Relaxed structures: Imma SiB3(100) on Fm-3m KCl(100)

1 cell of SiB3(100) on 4 of KCl(100), with [001] along [001]; the film is strained by +0.7% and −0.5% in the plane and +0.0% along its normal. The learned potential PET-MAD placed the film on the substrate, for up to three pairs of terminations. DFT then relaxed up to 6 Å on each side of the interface, with the rest of the substrate held and the rest of the film rigid, and the same atoms of each slab alone.

The interface (144 B, 24 Cl, 24 K and 48 Si atoms), relaxed in r2SCAN+rVV10:
240
Lattice="4.4126 4.4126 0 -8.8252 8.8252 0 0 0 56" pbc="T T F"
Cl -0.002 0.002 6.855
K -2.207 2.208 6.881
K 2.205 2.208 6.881
Cl -4.415 4.414 6.855
Cl -0.002 4.414 6.855
K -6.62 6.621 6.881
K -2.207 6.621 6.881
Cl -4.415 8.827 6.855
Cl -2.204 2.209 9.973
Cl 2.209 2.209 9.973
K -4.405 4.418 9.973
K 0.007 4.418 9.973
Cl -6.617 6.622 9.973
Cl -2.204 6.622 9.973
K -8.818 8.83 9.973
K -4.405 8.83 9.973
Cl 0 0 13.098
K -2.206 2.206 13.098
K 2.206 2.206 13.098
Cl -4.413 4.413 13.098
Cl 0 4.413 13.098
K -6.619 6.619 13.098
K -2.206 6.619 13.098
Cl -4.413 8.825 13.098
K 0 0 16.218
Cl -2.206 2.206 16.218
Cl 2.206 2.206 16.218
K -4.413 4.413 16.218
K 0 4.413 16.218
Cl -6.619 6.619 16.218
Cl -2.206 6.619 16.218
K -4.413 8.825 16.218
Cl -4.298 8.938 19.188
K -2.303 6.638 19.349
K -6.532 6.715 19.27
K -6.604 10.929 19.35
K -2.199 2.223 19.449
Cl 0.007 4.422 19.437
Cl 4.346 4.391 19.467
Cl -0.027 8.774 19.47
Cl -5.944 7.337 22.058
Cl -2.162 2.289 22.528
K 0.131 4.578 22.599
K -0.304 8.999 22.696
K -4.283 12.968 22.697
Cl 1.967 1.977 23.97
Cl -2.475 6.42 23.971
K -4.445 8.832 24.103
Si -1.127 3.327 25.172
Si -6.63 6.648 25.224
B -3.2 5.731 25.631
B -7.548 10.078 25.631
B 0.007 0.114 25.701
B -4.34 4.462 25.701
B -4.86 6.084 26.149
B -7.195 8.418 26.149
B -0.364 1.74 26.159
B -2.714 4.09 26.158
B 1.083 2.323 27.034
Si 1.453 4.309 27.044
B -2.131 5.536 27.034
Si -0.145 5.908 27.044
B -3.462 6.791 27.032
B -6.488 9.816 27.031
B 3.386 4.79 27.07
B 0.336 7.84 27.07
Si -2.948 8.72 27.134
B -0.967 9.086 27.073
Si -4.56 10.331 27.133
B -4.194 12.312 27.073
B -0.327 1.712 27.997
B -2.741 4.127 27.997
B -4.771 6.09 27.995
B -7.19 8.508 27.994
B 1.363 1.363 28.5
B 4.357 4.441 28.532
B -3.09 5.816 28.501
B -0.013 8.811 28.532
Si -1.258 3.196 29.024
Si -6.247 7.032 29.02
Si 0.378 4.832 29.314
Si -3.473 9.807 29.349
B 2.192 2.204 29.782
B 3.525 3.603 29.79
B -2.254 6.649 29.783
B -0.851 7.98 29.791
B 1.838 3.882 30.334
B -0.572 6.295 30.333
B -2.539 8.323 30.34
B -4.956 10.745 30.339
Si -0.721 2.028 31.257
B 1.236 2.495 31.255
Si -2.411 3.746 31.25
B 3.177 4.534 31.253
B -1.958 5.702 31.256
Si -5.114 6.459 31.255
B -3.209 6.994 31.255
B 0.092 7.629 31.253
Si -6.801 8.177 31.251
B -1.157 8.917 31.254
B -6.29 10.086 31.256
B -4.351 12.127 31.253
B 1.844 3.875 32.181
B -0.574 6.301 32.179
B -2.541 8.321 32.184
B -4.96 10.748 32.179
B 2.189 2.197 32.721
B 3.523 3.602 32.719
B -2.257 6.647 32.72
B -0.854 7.975 32.719
Si 0.368 4.822 33.196
Si -3.482 9.807 33.195
Si -1.274 3.189 33.489
Si -6.254 7.027 33.49
B 1.351 1.355 33.965
B 4.36 4.439 33.968
B -3.096 5.807 33.965
B -0.019 8.813 33.967
B -0.335 1.703 34.503
B -2.754 4.125 34.507
B -4.776 6.082 34.503
B -7.193 8.505 34.507
B 1.05 2.298 35.431
Si 1.505 4.252 35.432
B 3.41 4.788 35.432
B -2.144 5.508 35.43
Si -0.182 5.971 35.427
B -3.442 6.74 35.43
B 0.329 7.88 35.432
Si -2.927 8.647 35.434
B -0.97 9.114 35.431
B -6.527 9.835 35.43
Si -4.617 10.365 35.427
B -4.164 12.321 35.432
B -0.334 1.702 36.36
B -2.754 4.129 36.355
B -4.775 6.081 36.358
B -7.193 8.508 36.356
B 1.352 1.356 36.895
B 4.361 4.44 36.897
B -3.096 5.808 36.896
B -0.018 8.816 36.897
Si -1.276 3.188 37.371
Si -6.251 7.028 37.372
Si 0.364 4.821 37.667
Si -3.48 9.808 37.666
B 2.188 2.194 38.144
B 3.522 3.6 38.141
B -2.259 6.646 38.145
B -0.856 7.974 38.142
B 1.843 3.875 38.68
B -0.574 6.299 38.684
B -2.541 8.322 38.68
B -4.96 10.744 38.683
Si -0.721 2.028 39.61
B 1.236 2.495 39.608
Si -2.411 3.746 39.603
B 3.177 4.534 39.607
B -1.958 5.702 39.609
Si -5.114 6.459 39.608
B -3.209 6.994 39.609
B 0.092 7.629 39.607
Si -6.801 8.177 39.604
B -1.157 8.917 39.608
B -6.29 10.086 39.609
B -4.351 12.127 39.607
B 1.844 3.875 40.535
B -0.574 6.301 40.532
B -2.541 8.321 40.537
B -4.96 10.748 40.532
B 2.189 2.197 41.074
B 3.523 3.602 41.072
B -2.257 6.647 41.073
B -0.854 7.975 41.072
Si 0.368 4.822 41.549
Si -3.482 9.807 41.548
Si -1.274 3.189 41.843
Si -6.254 7.027 41.844
B 1.351 1.355 42.319
B 4.36 4.439 42.322
B -3.096 5.807 42.318
B -0.019 8.813 42.32
B -0.335 1.703 42.857
B -2.754 4.125 42.86
B -4.776 6.082 42.856
B -7.193 8.505 42.861
B 1.05 2.298 43.785
Si 1.505 4.252 43.785
B 3.41 4.788 43.786
B -2.144 5.508 43.783
Si -0.182 5.971 43.781
B -3.442 6.74 43.784
B 0.329 7.88 43.786
Si -2.927 8.647 43.787
B -0.97 9.114 43.785
B -6.527 9.835 43.783
Si -4.617 10.365 43.78
B -4.164 12.321 43.786
B -0.329 1.703 44.702
B -2.753 4.129 44.699
B -4.775 6.08 44.7
B -7.199 8.508 44.7
B 4.355 4.441 45.248
B -3.099 5.81 45.247
B -0.016 8.811 45.248
B -7.468 10.18 45.247
Si -1.267 3.189 45.685
Si -6.257 7.022 45.682
Si 0.367 4.823 45.967
Si -3.48 9.803 45.966
B 3.504 3.61 46.505
B -2.273 6.661 46.508
B -0.845 7.96 46.506
B -6.619 11.008 46.506
B 1.822 3.871 47.019
B -0.584 6.28 47.019
B -2.535 8.344 47.018
B -4.936 10.748 47.018
Si -0.738 2.1 47.947
B 1.217 2.441 47.949
Si -2.348 3.713 47.943
B -2.012 5.671 47.947
Si -5.177 6.49 47.942
Si -6.786 8.103 47.94
B -1.106 8.95 47.949
B -4.331 12.176 47.947
B 3.133 4.614 47.968
B -3.277 7.032 47.968
B 0.16 7.589 47.967
B -6.245 10.003 47.964
B -4.86 10.748 48.849
B 1.752 3.865 48.852
B -0.586 6.206 48.85
B -2.53 8.415 48.852
B 3.378 3.501 49.24
B -2.161 6.789 49.24
B -0.951 7.832 49.241
B -6.486 11.113 49.24
Si 0.058 4.515 49.764
Si -3.177 10.101 49.783

The strained slab of Imma SiB3(100) alone (144 B and 48 Si atoms), relaxed in r2SCAN+rVV10:
192
Lattice="4.4126 4.4126 0 -8.8252 8.8252 0 0 0 38.4" pbc="T T F"
Si -1.066 3.405 6.773
Si -6.419 6.876 6.773
B 0.072 0.199 7.432
B -4.271 4.542 7.433
B -3.213 5.737 7.432
B -7.558 10.082 7.432
B -0.335 1.811 7.845
B -2.66 4.135 7.846
B -4.824 6.144 7.845
B -7.151 8.471 7.846
B 1.101 2.373 8.737
Si 1.465 4.346 8.736
B 3.388 4.837 8.74
B -2.098 5.571 8.738
Si -0.125 5.934 8.736
B -3.438 6.833 8.741
B 0.365 7.859 8.741
Si -2.949 8.757 8.737
B -0.976 9.121 8.737
B -6.462 9.858 8.741
Si -4.538 10.347 8.736
B -4.175 12.32 8.736
B -0.318 1.751 9.694
B -2.719 4.152 9.695
B -4.765 6.127 9.695
B -7.169 8.53 9.695
B -0.031 0.069 10.197
B 1.369 1.387 10.198
B -4.402 4.44 10.197
B -3.083 5.839 10.199
Si -1.24 3.23 10.722
Si -6.244 7.051 10.721
Si 0.398 4.867 11.005
Si -3.469 9.826 11.004
B 2.21 2.235 11.466
B 3.544 3.633 11.465
B -2.237 6.681 11.467
B -0.836 8.012 11.466
B 1.862 3.916 12.015
B -0.551 6.333 12.014
B -2.521 8.361 12.015
B -4.932 10.777 12.014
Si -0.699 2.064 12.937
B 1.258 2.531 12.934
Si -2.389 3.782 12.93
B 3.2 4.57 12.933
B -1.935 5.739 12.935
Si -5.091 6.495 12.935
B -3.186 7.03 12.935
B 0.115 7.665 12.933
Si -6.779 8.214 12.93
B -1.134 8.953 12.934
B -6.268 10.123 12.935
B -4.328 12.163 12.933
B 1.867 3.911 13.861
B -0.552 6.338 13.859
B -2.518 8.357 13.863
B -4.938 10.784 13.858
B 2.211 2.233 14.4
B 3.546 3.638 14.399
B -2.235 6.683 14.4
B -0.832 8.011 14.398
Si 0.39 4.858 14.875
Si -3.46 9.843 14.874
Si -1.252 3.226 15.169
Si -6.232 7.063 15.17
B -0.03 0.063 15.648
B 1.373 1.391 15.645
B -4.409 4.437 15.647
B -3.074 5.843 15.644
B -0.312 1.74 16.183
B -2.731 4.161 16.186
B -4.753 6.118 16.183
B -7.17 8.541 16.187
B 1.072 2.334 17.111
Si 1.527 4.289 17.111
B 3.433 4.824 17.112
B -2.122 5.544 17.11
Si -0.16 6.007 17.107
B -3.419 6.777 17.11
B 0.351 7.916 17.112
Si -2.905 8.683 17.113
B -0.948 9.15 17.111
B -6.504 9.871 17.11
Si -4.595 10.401 17.106
B -4.141 12.357 17.112
B -0.312 1.738 18.04
B -2.731 4.165 18.035
B -4.752 6.117 18.038
B -7.171 8.544 18.035
B -0.029 0.064 18.576
B 1.375 1.392 18.575
B -4.408 4.44 18.577
B -3.073 5.845 18.576
Si -1.253 3.224 19.051
Si -6.229 7.064 19.052
Si 0.387 4.857 19.347
Si -3.458 9.845 19.345
B 2.21 2.231 19.823
B 3.545 3.637 19.821
B -2.237 6.682 19.825
B -0.833 8.01 19.822
B 1.866 3.912 20.359
B -0.552 6.335 20.364
B -2.519 8.358 20.36
B -4.937 10.78 20.363
Si -0.699 2.064 21.29
B 1.258 2.531 21.288
Si -2.389 3.782 21.283
B 3.2 4.57 21.287
B -1.935 5.739 21.289
Si -5.091 6.495 21.288
B -3.186 7.03 21.289
B 0.115 7.665 21.286
Si -6.779 8.214 21.284
B -1.134 8.953 21.287
B -6.268 10.123 21.289
B -4.328 12.163 21.286
B 1.867 3.911 22.214
B -0.552 6.338 22.212
B -2.518 8.357 22.217
B -4.938 10.784 22.212
B 2.211 2.233 22.754
B 3.546 3.638 22.752
B -2.235 6.683 22.753
B -0.832 8.011 22.752
Si 0.39 4.858 23.229
Si -3.46 9.843 23.228
Si -1.252 3.226 23.522
Si -6.232 7.063 23.523
B -0.03 0.063 24.002
B 1.373 1.391 23.998
B -4.409 4.437 24
B -3.074 5.843 23.998
B -0.312 1.74 24.536
B -2.731 4.161 24.54
B -4.753 6.118 24.536
B -7.17 8.541 24.54
B 1.072 2.334 25.464
Si 1.527 4.289 25.465
B 3.433 4.824 25.465
B -2.122 5.544 25.463
Si -0.16 6.007 25.46
B -3.419 6.777 25.463
B 0.351 7.916 25.465
Si -2.905 8.683 25.467
B -0.948 9.15 25.464
B -6.504 9.871 25.463
Si -4.595 10.401 25.46
B -4.141 12.357 25.465
B -0.306 1.739 26.381
B -2.73 4.165 26.379
B -4.752 6.116 26.379
B -7.177 8.544 26.379
B -0.035 0.065 26.928
B 1.379 1.391 26.926
B -4.406 4.435 26.928
B -3.076 5.846 26.927
Si -1.245 3.225 27.364
Si -6.234 7.059 27.362
Si 0.389 4.86 27.647
Si -3.457 9.839 27.645
B 3.527 3.646 28.185
B -2.25 6.698 28.187
B -0.822 7.996 28.185
B -6.596 11.044 28.186
B 1.844 3.908 28.698
B -0.562 6.316 28.699
B -2.513 8.38 28.698
B -4.914 10.784 28.698
Si -0.716 2.137 29.627
B 1.24 2.477 29.629
Si -2.325 3.749 29.623
B 3.155 4.65 29.648
B -1.989 5.707 29.627
Si -5.155 6.527 29.622
B -3.255 7.069 29.648
B 0.182 7.625 29.647
Si -6.763 8.139 29.619
B -1.083 8.986 29.628
B -6.223 10.039 29.644
B -4.308 12.212 29.626
B 1.774 3.902 30.532
B -0.564 6.242 30.53
B -2.508 8.451 30.532
B -4.838 10.784 30.529
B 3.401 3.537 30.919
B -2.138 6.825 30.92
B -0.929 7.868 30.921
B -6.463 11.149 30.92
Si 0.081 4.551 31.444
Si -3.154 10.137 31.463

The interface (144 B, 24 Cl, 24 K and 48 Si atoms), relaxed in r2SCAN+rVV10:
240
Lattice="4.4126 4.4126 0 -8.8252 8.8252 0 0 0 57.6" pbc="T T F"
Cl -0.002 0.002 7.265
K -2.207 2.208 7.29
K 2.205 2.208 7.29
Cl -4.415 4.414 7.265
Cl -0.002 4.414 7.265
K -6.62 6.621 7.29
K -2.207 6.621 7.29
Cl -4.415 8.827 7.265
Cl -2.204 2.209 10.383
Cl 2.209 2.209 10.383
K -4.405 4.418 10.383
K 0.007 4.418 10.383
Cl -6.617 6.622 10.383
Cl -2.204 6.622 10.383
K -8.818 8.83 10.383
K -4.405 8.83 10.383
Cl 0 0 13.507
K -2.206 2.206 13.507
K 2.206 2.206 13.507
Cl -4.413 4.413 13.507
Cl 0 4.413 13.507
K -6.619 6.619 13.507
K -2.206 6.619 13.507
Cl -4.413 8.825 13.507
K 0 0 16.627
Cl -2.206 2.206 16.627
Cl 2.206 2.206 16.627
K -4.413 4.413 16.627
K 0 4.413 16.627
Cl -6.619 6.619 16.627
Cl -2.206 6.619 16.627
K -4.413 8.825 16.627
Cl -4.34 4.461 19.601
K -2.141 6.662 19.611
K 2.217 6.487 19.663
K -2.28 11.024 19.745
Cl -4.471 13.161 19.7
Cl -0.056 4.34 19.832
Cl -4.411 8.742 19.836
K -6.649 10.934 19.838
K -3.899 4.274 22.524
Cl -1.745 6.809 22.508
Cl -6.739 10.759 22.827
K 0.078 4.241 23.083
K -4.416 8.624 23.131
Cl 2.197 6.523 24.107
Cl -2.375 11.02 24.118
K 4.248 4.247 24.175
Si -3.454 5.562 25.229
Si -1.822 7.11 25.671
B 1.52 5.941 25.887
B -2.977 10.441 25.882
B 0.396 4.698 25.995
B -4.228 9.321 26.01
B -0.116 6.338 26.365
B -2.59 8.81 26.391
B 1.893 4.385 26.493
B -4.543 10.822 26.488
Si -2.642 4.531 27.131
Si -4.404 6.288 27.212
B -0.702 4.941 27.321
B 2.588 5.777 27.284
B 1.267 7.044 27.253
B -3.991 8.232 27.342
B -1.892 10.197 27.273
B -3.154 11.518 27.28
Si 0.12 1.798 27.35
B 0.597 3.707 27.393
Si -7.133 9.051 27.351
B -5.225 9.532 27.397
B -0.086 6.381 28.199
B -2.559 8.854 28.221
B 1.94 4.408 28.288
B -4.529 10.88 28.284
B 1.581 6.114 28.745
B 0.247 4.715 28.798
B -4.225 9.191 28.809
B -2.828 10.523 28.752
Si -1.615 7.32 29.2
Si 3.416 3.528 29.331
Si -3.267 5.679 29.49
Si 0.629 0.746 29.597
B -2.004 2.559 30.022
B -0.61 3.891 30.042
B -6.384 6.943 30.024
B -5.051 8.333 30.045
B -0.325 2.21 30.586
B -2.303 4.243 30.561
B -4.697 6.645 30.567
B -6.735 8.616 30.588
B 0.338 3.538 31.498
Si 2.248 4.068 31.495
B -0.91 4.826 31.5
B 2.701 6.024 31.501
Si -0.455 6.781 31.5
B 1.45 7.316 31.501
B -4.104 8.036 31.498
Si -2.142 8.499 31.496
B -5.402 9.269 31.499
B -1.632 10.408 31.501
Si -4.888 11.175 31.502
B -2.931 11.642 31.5
B -0.328 2.211 32.424
B -2.295 4.231 32.429
B -4.714 6.657 32.424
B -6.735 8.609 32.426
B -2.011 2.556 32.965
B -0.608 3.884 32.964
B -6.391 6.932 32.966
B -5.056 8.337 32.964
Si 0.614 0.731 33.441
Si -3.236 5.716 33.44
Si 3.385 3.511 33.734
Si -1.596 7.349 33.735
B 0.228 4.722 34.212
B 1.562 6.128 34.21
B -4.22 9.174 34.214
B -2.816 10.502 34.21
B -0.117 6.404 34.748
B -4.502 10.85 34.748
B 1.905 4.447 34.752
B -2.534 8.827 34.752
Si 0.064 1.88 35.672
B 0.575 3.789 35.677
Si -2.681 4.556 35.679
B -0.724 5.023 35.676
B 2.514 5.83 35.675
Si -4.371 6.274 35.672
B 1.217 7.062 35.675
B -3.918 8.23 35.677
Si -7.074 8.987 35.677
B -5.169 9.522 35.677
B -1.868 10.157 35.675
B -3.117 11.445 35.676
B 1.905 4.451 36.6
B -0.116 6.403 36.603
B -2.534 8.83 36.601
B -4.501 10.849 36.605
B 0.228 4.726 37.142
B 1.563 6.13 37.141
B -4.218 9.175 37.142
B -2.814 10.503 37.14
Si 3.383 3.51 37.616
Si -1.593 7.35 37.617
Si 0.61 0.73 37.912
Si -3.234 5.718 37.911
B -2.013 2.555 38.39
B -0.61 3.884 38.387
B -6.391 6.929 38.389
B -5.057 8.335 38.386
B -0.328 2.208 38.929
B -2.295 4.231 38.925
B -4.714 6.653 38.928
B -6.736 8.61 38.925
Si 2.248 4.068 39.849
Si -2.142 8.499 39.849
B 0.338 3.538 39.852
B -0.91 4.826 39.853
B 2.701 6.024 39.854
Si -0.455 6.781 39.853
B 1.45 7.316 39.854
B -4.104 8.036 39.852
B -5.402 9.269 39.852
B -1.632 10.408 39.854
Si -4.888 11.175 39.855
B -2.931 11.642 39.853
B -0.328 2.211 40.777
B -2.295 4.231 40.782
B -4.714 6.657 40.777
B -6.735 8.609 40.78
B -2.011 2.556 41.318
B -0.608 3.884 41.317
B -6.391 6.932 41.319
B -5.056 8.337 41.318
Si 0.614 0.731 41.794
Si -3.236 5.716 41.793
Si 3.385 3.511 42.088
Si -1.596 7.349 42.089
B 0.228 4.722 42.565
B 1.562 6.128 42.563
B -4.22 9.174 42.567
B -2.816 10.502 42.564
B 1.905 4.447 43.105
B -0.117 6.404 43.101
B -2.534 8.827 43.106
B -4.502 10.85 43.102
Si 0.064 1.88 44.026
B 0.575 3.789 44.031
Si -2.681 4.556 44.032
B -0.724 5.023 44.03
B 2.514 5.83 44.028
Si -4.371 6.274 44.025
B 1.217 7.062 44.029
B -3.918 8.23 44.031
Si -7.074 8.987 44.03
B -5.169 9.522 44.031
B -1.868 10.157 44.028
B -3.117 11.445 44.029
B -0.116 6.404 44.932
B -2.538 8.83 44.932
B 1.916 4.442 44.957
B -4.504 10.86 44.96
B 0.235 4.727 45.495
B 1.561 6.126 45.483
B -4.217 9.179 45.495
B -2.815 10.503 45.484
Si -1.575 7.367 45.909
Si 3.38 3.5 46.022
Si -3.217 5.73 46.17
Si 0.614 0.735 46.275
B -2.029 2.575 46.725
B -0.618 3.9 46.75
B -6.368 6.917 46.727
B -5.045 8.326 46.751
B -2.327 4.269 47.22
B -4.673 6.616 47.227
B -0.354 2.219 47.305
B -6.727 8.592 47.304
B 1.347 7.342 48.143
B -1.602 10.289 48.146
B 0.323 3.567 48.241
B -0.944 4.911 48.195
B 2.616 6.011 48.177
Si -0.54 6.843 48.162
B -4.033 8.002 48.197
Si -2.098 8.4 48.16
B -5.38 9.27 48.242
B -2.933 11.563 48.177
Si 2.225 4.079 48.376
Si -4.862 11.165 48.391
B -2.341 4.261 48.99
B -4.687 6.606 48.993
B -0.379 2.181 49.143
B -6.767 8.566 49.145
B -1.992 2.721 49.45
B -0.827 3.816 49.506
B -6.226 6.951 49.455
B -5.131 8.119 49.506
Si 0.344 0.468 49.892
Si 3.178 3.304 50.422

The strained slab of Imma SiB3(100) alone (144 B and 48 Si atoms), relaxed in r2SCAN+rVV10:
192
Lattice="4.4126 4.4126 0 -8.8252 8.8252 0 0 0 38.4" pbc="T T F"
Si -3.466 5.459 6.489
Si -1.879 7.046 7.081
B 1.445 5.881 7.417
B -3.044 10.37 7.417
B 0.356 4.721 7.455
B -4.203 9.282 7.456
B -0.171 6.332 7.822
B -2.593 8.755 7.823
B 1.845 4.42 7.961
B -4.505 10.771 7.96
Si -2.688 4.513 8.507
Si -4.412 6.238 8.51
B 2.551 5.774 8.748
B 1.219 7.034 8.709
B -1.891 10.145 8.71
B -3.151 11.476 8.747
Si 0.085 1.746 8.772
B 0.565 3.65 8.796
B -0.761 4.911 8.758
B -4.014 8.165 8.759
Si -7.178 9.01 8.772
B -5.275 9.491 8.795
B 1.916 4.368 9.736
B -0.129 6.346 9.657
B -2.579 8.797 9.658
B -4.557 10.841 9.735
B 0.22 4.682 10.22
B 1.538 6.08 10.199
B -4.244 9.146 10.22
B -2.845 10.464 10.199
Si -1.654 7.271 10.652
Si 3.394 3.493 10.775
Si -3.298 5.628 10.913
Si 0.615 0.714 11.031
B -2.034 2.517 11.465
B -0.636 3.843 11.473
B -6.41 6.894 11.464
B -5.081 8.288 11.472
B -0.349 2.167 12.022
B -2.329 4.203 11.995
B -4.721 6.601 11.995
B -6.76 8.574 12.024
B 0.315 3.497 12.934
Si 2.225 4.026 12.931
B -0.933 4.785 12.935
B 2.678 5.983 12.936
Si -0.478 6.739 12.935
B 1.427 7.274 12.936
B -4.127 7.994 12.934
Si -2.165 8.458 12.931
B -5.425 9.227 12.934
B -1.655 10.367 12.936
Si -4.911 11.133 12.938
B -2.954 11.601 12.935
B -0.351 2.169 13.859
B -2.318 4.189 13.864
B -4.737 6.616 13.859
B -6.758 8.568 13.862
B -2.034 2.514 14.4
B -0.631 3.842 14.399
B -6.413 6.89 14.401
B -5.079 8.295 14.4
Si 0.591 0.69 14.876
Si -3.259 5.674 14.875
Si 3.361 3.47 15.17
Si -1.619 7.307 15.171
B 0.205 4.681 15.647
B 1.539 6.087 15.645
B -4.242 9.132 15.649
B -2.839 10.461 15.646
B 1.882 4.405 16.187
B -0.14 6.362 16.183
B -2.557 8.785 16.188
B -4.524 10.809 16.184
Si 0.041 1.839 17.108
B 0.552 3.748 17.113
Si -2.704 4.514 17.114
B -0.747 4.982 17.112
B 2.491 5.788 17.11
Si -4.394 6.232 17.107
B 1.194 7.021 17.111
B -3.941 8.189 17.113
Si -7.097 8.945 17.112
B -5.192 9.481 17.113
B -1.891 10.115 17.11
B -3.14 11.403 17.112
B 1.882 4.41 18.036
B -0.139 6.361 18.039
B -2.558 8.788 18.036
B -4.524 10.808 18.041
B 0.205 4.684 18.578
B 1.54 6.089 18.576
B -4.241 9.133 18.577
B -2.837 10.461 18.576
Si 3.36 3.468 19.052
Si -1.615 7.308 19.053
Si 0.587 0.689 19.348
Si -3.257 5.676 19.346
B -2.036 2.513 19.826
B -0.633 3.842 19.823
B -6.414 6.887 19.824
B -5.08 8.293 19.822
B -0.351 2.167 20.365
B -2.318 4.19 20.36
B -4.737 6.612 20.364
B -6.759 8.568 20.36
B 0.315 3.497 21.287
Si 2.225 4.026 21.284
B -0.933 4.785 21.288
B 2.678 5.983 21.29
Si -0.478 6.739 21.289
B 1.427 7.274 21.289
B -4.127 7.994 21.287
Si -2.165 8.458 21.284
B -5.425 9.227 21.287
B -1.655 10.367 21.29
Si -4.911 11.133 21.291
B -2.954 11.601 21.288
B -0.351 2.169 22.213
B -2.318 4.189 22.217
B -4.737 6.616 22.212
B -6.758 8.568 22.215
B -2.034 2.514 22.754
B -0.631 3.842 22.753
B -6.413 6.89 22.755
B -5.079 8.295 22.753
Si 0.591 0.69 23.229
Si -3.259 5.674 23.229
Si 3.361 3.47 23.523
Si -1.619 7.307 23.524
B 0.205 4.681 24.001
B 1.539 6.087 23.998
B -4.242 9.132 24.002
B -2.839 10.461 23.999
B 1.882 4.405 24.541
B -0.14 6.362 24.537
B -2.557 8.785 24.541
B -4.524 10.809 24.537
Si 0.041 1.839 25.461
B 0.552 3.748 25.466
Si -2.704 4.514 25.468
B -0.747 4.982 25.465
B 2.491 5.788 25.464
Si -4.394 6.232 25.461
B 1.194 7.021 25.464
B -3.941 8.189 25.466
Si -7.097 8.945 25.466
B -5.192 9.481 25.466
B -1.891 10.115 25.464
B -3.14 11.403 25.465
B 1.893 4.4 26.392
B -0.139 6.363 26.367
B -2.561 8.789 26.367
B -4.527 10.818 26.395
B 0.212 4.686 26.93
B 1.538 6.084 26.919
B -4.24 9.137 26.931
B -2.838 10.462 26.919
Si -1.599 7.325 27.345
Si 3.357 3.459 27.457
Si -3.24 5.689 27.605
Si 0.591 0.693 27.711
B -2.052 2.533 28.16
B -0.641 3.858 28.185
B -6.391 6.876 28.162
B -5.068 8.284 28.186
B -0.377 2.177 28.74
B -2.35 4.227 28.655
B -4.696 6.575 28.662
B -6.75 8.551 28.74
B -0.967 4.87 29.631
B 2.593 5.97 29.613
Si -0.563 6.801 29.598
B 1.324 7.301 29.579
B -4.056 7.961 29.632
Si -2.121 8.358 29.596
B -1.625 10.247 29.581
B -2.956 11.521 29.612
B 0.3 3.526 29.676
B -5.402 9.229 29.678
Si 2.202 4.037 29.811
Si -4.885 11.124 29.826
B -2.364 4.22 30.425
B -4.71 6.565 30.429
B -0.402 2.139 30.578
B -6.79 8.525 30.58
B -2.015 2.679 30.885
B -0.85 3.775 30.942
B -6.249 6.909 30.89
B -5.154 8.077 30.941
Si 0.322 0.427 31.327
Si 3.155 3.262 31.858
